Relaxed structures: Fm-3m CaO(100) on Pnma NaMgF3(101)

5 cells of CaO(100) on 1 of NaMgF3(101), with [031] along [010]; the film is strained by −0.1% and −0.3% in the plane and +0.4% along its normal. The learned potential PET-MAD placed the film on the substrate, for up to three pairs of terminations. DFT then relaxed up to 6 Å on each side of the interface, with the rest of the substrate held and the rest of the film rigid, and the same atoms of each slab alone.

The interface (40 Ca, 60 F, 20 Mg, 20 Na and 40 O atoms), relaxed in r2SCAN+rVV10:
180
Lattice="7.5526 0 0 0 7.5747 0 0 0 50.4" pbc="T T F"
Na 1.888 5.058 6.932
Na 1.885 0.769 7.022
F 4.102 3.557 6.999
F 7.222 3.554 6.998
F 0.35 6.699 6.981
F 3.42 6.702 6.98
Na 5.66 1.81 7.224
Na 5.667 5.249 7.237
F 5.663 7.38 8.351
F 0.371 1.409 8.537
F 3.401 1.411 8.536
F 1.886 3.784 8.715
Mg 0 3.311 8.916
Mg 3.774 3.314 8.916
Mg 3.806 7.085 8.883
Mg 7.52 7.084 8.884
F 5.663 2.838 9.211
F 4.177 5.206 9.272
F 7.143 5.203 9.268
F 1.887 6.854 9.331
Na 1.89 1.303 10.56
Na 1.889 5.007 10.68
F 0.379 2.99 10.831
F 3.394 2.992 10.831
F 4.15 7.51 10.788
F 7.173 7.507 10.789
Na 5.663 5.51 10.972
Na 5.663 1.622 11.095
F 5.664 3.65 12.23
F 0.381 5.314 12.343
F 3.396 5.314 12.343
F 1.888 0.111 12.471
Mg 0 3.42 12.716
Mg 3.776 3.42 12.716
Mg 0 7.207 12.716
Mg 3.776 7.207 12.716
F 5.664 6.729 12.962
F 4.157 1.526 13.09
F 7.172 1.526 13.09
F 1.888 3.19 13.202
Na 1.888 5.214 14.35
Na 1.888 1.323 14.456
F 4.157 3.854 14.596
F 7.172 3.854 14.596
F 0.381 6.895 14.622
F 3.396 6.895 14.622
Na 5.664 1.851 14.761
Na 5.664 5.536 14.868
F 5.664 7.56 16.016
F 0.381 1.649 16.128
F 3.396 1.649 16.128
F 1.888 4.021 16.256
Mg 0 3.542 16.502
Mg 3.776 3.542 16.502
Mg 0 7.33 16.502
Mg 3.776 7.33 16.502
F 5.664 3.064 16.747
F 4.157 5.435 16.875
F 7.172 5.435 16.875
F 1.888 7.1 16.988
Na 1.888 1.549 18.135
Na 1.888 5.233 18.242
F 4.157 0.19 18.382
F 7.172 0.19 18.382
F 0.381 3.23 18.407
F 3.396 3.23 18.407
Na 5.664 5.761 18.547
Na 5.664 1.871 18.653
F 5.616 3.905 19.847
F 0.356 5.558 19.847
F 1.919 0.382 20.035
F 3.381 5.544 19.986
Mg 3.73 3.643 20.327
Mg 7.525 3.677 20.286
Mg 3.785 7.437 20.309
Mg 0.031 7.455 20.273
F 5.684 6.978 20.548
F 7.114 1.776 20.65
F 4.124 1.759 20.688
F 1.837 3.428 20.832
Na 2.081 1.558 22.107
F 7.084 4.26 22.127
Na 2.023 5.397 22.132
F 0.571 7.128 22.12
F 3.962 3.984 22.306
F 3.541 7.101 22.275
Na 5.58 2.014 22.378
Na 5.436 5.745 22.406
F 0.241 1.992 23.489
F 5.815 0.161 23.647
F 3.62 1.753 23.788
Mg 0.182 0.1 23.884
Mg 7.376 3.885 23.95
F 1.706 4.023 24.266
Mg 4.006 7.477 24.32
F 5.627 3.254 24.419
Mg 3.619 3.565 24.39
F 4.071 5.506 24.475
F 7.305 5.821 24.464
F 1.996 7.555 24.534
O 4.634 0.047 26.413
O 3.34 3.146 26.489
Ca 5.587 2.298 26.612
Ca 2.392 0.758 26.694
O 0.202 1.463 26.715
Ca 7.065 6.699 26.726
Ca 1.078 3.866 26.764
Ca 4.037 5.376 26.784
O 6.365 4.514 26.887
O 1.758 6.051 26.956
Ca 4.768 0.03 29.105
O 2.526 0.806 29.088
Ca 0.231 1.52 29.083
O 5.512 2.256 29.084
Ca 3.293 3.046 29.1
O 1.048 3.766 29.118
Ca 6.304 4.534 29.131
O 4.043 5.328 29.13
O 7.002 6.837 29.107
Ca 1.755 6.082 29.16
O 4.781 0.012 31.503
Ca 2.515 0.77 31.503
O 0.249 1.527 31.503
Ca 5.536 2.285 31.503
O 3.27 3.042 31.503
Ca 1.005 3.8 31.503
O 6.292 4.557 31.503
Ca 4.026 5.315 31.503
O 1.76 6.072 31.503
Ca 7.047 6.83 31.503
Ca 4.781 0.012 33.908
O 2.515 0.77 33.908
Ca 0.249 1.527 33.908
O 5.536 2.285 33.908
Ca 3.27 3.042 33.908
O 1.005 3.8 33.908
Ca 6.292 4.557 33.908
O 4.026 5.315 33.908
Ca 1.76 6.072 33.908
O 7.047 6.83 33.908
O 4.781 0.012 36.313
Ca 2.515 0.77 36.313
O 0.249 1.527 36.313
Ca 5.536 2.285 36.313
O 3.27 3.042 36.313
Ca 1.005 3.8 36.313
O 6.292 4.557 36.313
Ca 4.026 5.315 36.313
O 1.76 6.072 36.313
Ca 7.047 6.83 36.313
Ca 4.781 0.012 38.718
O 2.515 0.77 38.718
Ca 0.249 1.527 38.718
O 5.536 2.285 38.718
Ca 3.27 3.042 38.718
O 1.005 3.8 38.718
Ca 6.292 4.557 38.718
O 4.026 5.315 38.718
Ca 1.76 6.072 38.718
O 7.047 6.83 38.718
O 4.78 0.012 41.101
Ca 2.516 0.769 41.11
O 0.249 1.527 41.101
Ca 5.537 2.284 41.11
O 3.27 3.042 41.101
Ca 1.006 3.799 41.11
O 6.291 4.557 41.101
Ca 4.027 5.314 41.11
O 1.759 6.072 41.101
Ca 7.048 6.829 41.11
O 2.515 0.767 43.448
O 5.536 2.282 43.448
O 1.004 3.797 43.448
O 4.025 5.312 43.448
O 7.046 6.827 43.448
Ca 4.782 0.01 43.479
Ca 0.251 1.525 43.479
Ca 3.272 3.039 43.479
Ca 6.293 4.554 43.479
Ca 1.761 6.069 43.479

The strained slab of Fm-3m CaO(100) alone (40 Ca and 40 O atoms), relaxed in r2SCAN+rVV10:
80
Lattice="7.5526 0 0 0 7.5747 0 0 0 30.24" pbc="T T F"
O 4.777 0.019 6.782
Ca 2.512 0.776 6.761
O 0.246 1.534 6.782
Ca 5.533 2.291 6.761
O 3.267 3.049 6.782
Ca 1.001 3.806 6.761
O 6.288 4.564 6.782
Ca 4.022 5.321 6.761
O 1.756 6.079 6.782
Ca 7.043 6.836 6.761
Ca 4.777 0.019 9.124
O 2.511 0.777 9.114
Ca 0.246 1.534 9.124
O 5.532 2.292 9.114
Ca 3.267 3.049 9.124
O 1.001 3.807 9.114
Ca 6.288 4.564 9.124
O 4.022 5.322 9.114
Ca 1.756 6.079 9.124
O 7.043 6.837 9.114
O 4.777 0.02 11.513
Ca 2.511 0.777 11.513
O 0.246 1.535 11.513
Ca 5.532 2.292 11.513
O 3.267 3.05 11.513
Ca 1.001 3.807 11.513
O 6.288 4.565 11.513
Ca 4.022 5.322 11.513
O 1.756 6.08 11.513
Ca 7.043 6.837 11.513
Ca 4.777 0.02 13.918
O 2.511 0.777 13.918
Ca 0.246 1.535 13.918
O 5.532 2.292 13.918
Ca 3.267 3.05 13.918
O 1.001 3.807 13.918
Ca 6.288 4.565 13.918
O 4.022 5.322 13.918
Ca 1.756 6.08 13.918
O 7.043 6.837 13.918
O 4.777 0.02 16.323
Ca 2.511 0.777 16.323
O 0.246 1.535 16.323
Ca 5.532 2.292 16.323
O 3.267 3.05 16.323
Ca 1.001 3.807 16.323
O 6.288 4.565 16.323
Ca 4.022 5.322 16.323
O 1.756 6.08 16.323
Ca 7.043 6.837 16.323
Ca 4.777 0.02 18.728
O 2.511 0.777 18.728
Ca 0.246 1.535 18.728
O 5.532 2.292 18.728
Ca 3.267 3.05 18.728
O 1.001 3.807 18.728
Ca 6.288 4.565 18.728
O 4.022 5.322 18.728
Ca 1.756 6.08 18.728
O 7.043 6.837 18.728
O 4.777 0.02 21.111
Ca 2.513 0.777 21.121
O 0.245 1.535 21.111
Ca 5.534 2.292 21.121
O 3.266 3.05 21.111
Ca 1.002 3.807 21.121
O 6.287 4.565 21.111
Ca 4.023 5.321 21.121
O 1.756 6.08 21.111
Ca 7.044 6.836 21.121
Ca 4.779 0.017 23.489
O 2.511 0.775 23.459
Ca 0.247 1.532 23.489
O 5.532 2.29 23.459
Ca 3.268 3.047 23.489
O 1.001 3.805 23.459
Ca 6.289 4.562 23.489
O 4.022 5.32 23.459
Ca 1.758 6.077 23.489
O 7.043 6.835 23.459

The interface (40 Ca, 60 F, 20 Mg, 20 Na and 40 O atoms), relaxed in r2SCAN+rVV10:
180
Lattice="7.5526 0 0 0 7.5747 0 0 0 50.4" pbc="T T F"
F 5.662 3.258 6.773
F 0.256 5.093 6.974
F 3.512 5.092 6.979
F 1.887 7.318 7.025
Mg 3.846 3.244 7.361
Mg 7.48 3.244 7.359
Mg 0.026 6.947 7.408
Mg 3.748 6.947 7.407
F 5.663 6.737 7.526
F 3.969 1.305 7.639
F 7.354 1.306 7.638
F 1.887 3.022 7.576
Na 1.89 4.965 8.912
Na 1.889 1.169 8.991
F 4.163 3.595 9.233
F 7.162 3.594 9.232
Na 5.664 1.565 9.283
F 0.372 6.638 9.279
F 3.399 6.644 9.28
Na 5.666 5.337 9.454
F 5.664 7.333 10.648
F 0.399 1.403 10.758
F 3.374 1.404 10.76
F 1.888 3.776 10.866
Mg 3.781 3.291 11.149
Mg 7.548 3.29 11.148
Mg 0.005 7.09 11.157
Mg 3.772 7.091 11.158
F 5.665 2.791 11.383
F 4.161 5.189 11.518
F 7.162 5.187 11.517
F 1.888 6.846 11.655
Na 1.888 1.304 12.79
Na 1.888 4.988 12.896
F 4.157 7.519 13.036
F 7.172 7.519 13.036
F 0.381 2.985 13.062
F 3.396 2.985 13.062
Na 5.664 5.516 13.201
Na 5.664 1.626 13.308
F 5.664 3.65 14.456
F 0.381 5.314 14.568
F 3.396 5.314 14.568
F 1.888 0.111 14.696
Mg 0 3.42 14.942
Mg 3.776 3.42 14.942
Mg 0 7.207 14.942
Mg 3.776 7.207 14.942
F 5.664 6.729 15.187
F 4.157 1.526 15.315
F 7.172 1.526 15.315
F 1.888 3.19 15.428
Na 1.888 5.214 16.575
Na 1.888 1.323 16.682
F 4.157 3.854 16.822
F 7.172 3.854 16.822
F 0.381 6.895 16.847
F 3.396 6.895 16.847
Na 5.664 1.851 16.987
Na 5.664 5.536 17.093
F 5.664 7.56 18.241
F 0.381 1.649 18.353
F 3.396 1.649 18.353
F 1.888 4.021 18.481
Mg 0 3.542 18.727
Mg 3.776 3.542 18.727
Mg 0 7.33 18.727
Mg 3.776 7.33 18.727
F 5.664 3.064 18.973
F 4.157 5.435 19.101
F 7.172 5.435 19.101
F 1.888 7.1 19.213
Na 1.844 1.558 20.33
Na 1.901 5.25 20.468
F 4.202 0.156 20.611
F 7.201 0.203 20.629
F 3.385 3.197 20.645
F 0.344 3.241 20.651
Na 5.701 5.757 20.798
Na 5.691 1.858 20.909
F 5.621 3.882 22.126
F 0.404 5.564 22.103
F 1.943 0.393 22.187
F 3.414 5.495 22.165
Mg 3.711 3.593 22.538
Mg 7.539 3.706 22.546
Mg 3.78 7.4 22.506
Mg 0.067 7.473 22.58
F 5.696 6.985 22.784
F 7.15 1.811 22.947
F 4.175 1.719 22.968
F 1.838 3.34 23.063
Na 2.254 1.38 24.297
Na 1.761 5.269 24.255
F 7.106 4.358 24.412
F 3.39 7.005 24.418
F 0.657 7.219 24.389
Na 5.771 2.547 24.52
F 3.981 3.911 24.488
Na 5.212 5.726 24.513
O 3.065 1.436 26.837
Ca 3.858 3.688 26.841
Ca 6.989 5.179 26.85
Ca 2.377 6.772 26.801
O 6.12 2.826 26.867
O 1.647 4.48 26.864
O 4.732 5.926 26.889
Ca 5.406 0.584 26.989
Ca 0.812 2.147 26.981
O 0.086 7.486 27.074
O 2.405 6.711 29.24
O 5.375 0.638 29.277
Ca 3.123 1.403 29.263
O 0.865 2.178 29.268
Ca 6.138 2.919 29.267
O 3.886 3.667 29.253
Ca 1.639 4.453 29.253
O 6.923 5.155 29.255
Ca 4.651 5.922 29.251
Ca 0.124 7.436 29.302
Ca 5.401 0.64 31.657
O 3.135 1.397 31.657
Ca 0.869 2.155 31.657
O 6.156 2.912 31.657
Ca 3.89 3.67 31.657
O 1.625 4.427 31.657
Ca 6.911 5.185 31.657
O 4.646 5.942 31.657
Ca 2.38 6.7 31.657
O 0.114 7.457 31.657
O 5.401 0.64 34.062
Ca 3.135 1.397 34.062
O 0.869 2.155 34.062
Ca 6.156 2.912 34.062
O 3.89 3.67 34.062
Ca 1.625 4.427 34.062
O 6.911 5.185 34.062
Ca 4.646 5.942 34.062
O 2.38 6.7 34.062
Ca 0.114 7.457 34.062
Ca 5.401 0.64 36.467
O 3.135 1.397 36.467
Ca 0.869 2.155 36.467
O 6.156 2.912 36.467
Ca 3.89 3.67 36.467
O 1.625 4.427 36.467
Ca 6.911 5.185 36.467
O 4.646 5.942 36.467
Ca 2.38 6.7 36.467
O 0.114 7.457 36.467
O 5.401 0.64 38.871
Ca 3.135 1.397 38.871
O 0.869 2.155 38.871
Ca 6.156 2.912 38.871
O 3.89 3.67 38.871
Ca 1.625 4.427 38.871
O 6.911 5.185 38.871
Ca 4.646 5.942 38.871
O 2.38 6.7 38.871
Ca 0.114 7.457 38.871
Ca 5.402 0.639 41.264
O 3.134 1.397 41.254
Ca 0.871 2.154 41.264
O 6.155 2.912 41.254
Ca 3.892 3.669 41.264
O 1.624 4.427 41.254
Ca 6.913 5.184 41.264
O 4.645 5.942 41.254
Ca 2.381 6.699 41.264
O 0.113 7.457 41.254
O 5.401 0.637 43.602
Ca 3.137 1.395 43.633
O 0.869 2.152 43.602
Ca 6.158 2.909 43.633
O 3.89 3.667 43.602
Ca 1.626 4.424 43.633
O 6.911 5.182 43.602
Ca 4.647 5.939 43.633
O 2.38 6.697 43.602
Ca 0.116 7.454 43.633
